Relaxed point defects in SrAg2Si2 (I4/mmm)

Each is one defect in a periodic cell, named by the atoms that it adds and removes. Nearby atoms may have rearranged, and its site needn't be the most stable one. Unless it was free, the lattice is the bulk crystal's, which may come from another functional.

One interstitial H atom (Ag16HSi16Sr8), relaxed in r2SCAN+rVV10 with the lattice free:
41
Lattice="-8.7326 0 0 0 -8.737 -0.0118 0 0.014 10.5157" pbc="T T T"
Si -2.184 -6.448 1.142
Si -6.55 -2.172 1.148
Si -2.184 -2.231 1.084
H -2.184 -0.638 1.065
Si -6.55 -6.542 1.152
Ag -6.55 -8.73 2.594
Ag -4.368 -6.523 2.601
Ag 0.001 -6.523 2.601
Ag -6.55 -4.355 2.606
Ag -8.726 -2.2 2.613
Ag -4.374 -2.2 2.613
Ag -2.184 -4.324 2.663
Ag -2.184 -8.527 2.781
Si -8.723 -4.362 4.087
Si -4.377 -4.362 4.087
Si -8.713 0.004 4.073
Si -4.387 0.004 4.073
Sr -6.55 -6.54 5.234
Sr -6.55 -2.173 5.239
Sr -2.184 -6.517 5.272
Sr -2.184 -2.163 5.259
Si -8.731 -8.712 6.399
Si -4.369 -8.712 6.398
Si -8.728 -4.358 6.417
Si -4.373 -4.358 6.417
Ag -6.55 -8.707 7.858
Ag -2.184 -8.719 7.864
Ag -4.367 -6.544 7.874
Ag -0.001 -6.544 7.874
Ag -6.55 -4.354 7.87
Ag -2.184 -4.361 7.86
Ag -8.707 -2.159 7.854
Ag -4.393 -2.159 7.854
Si -2.184 -2.194 9.237
Si -6.55 -6.531 9.326
Si -2.184 -6.533 9.325
Si -6.55 -2.153 9.328
Sr -4.366 -8.716 10.502
Sr -0.001 -8.716 10.502
Sr -8.711 -4.339 10.474
Sr -4.389 -4.339 10.474
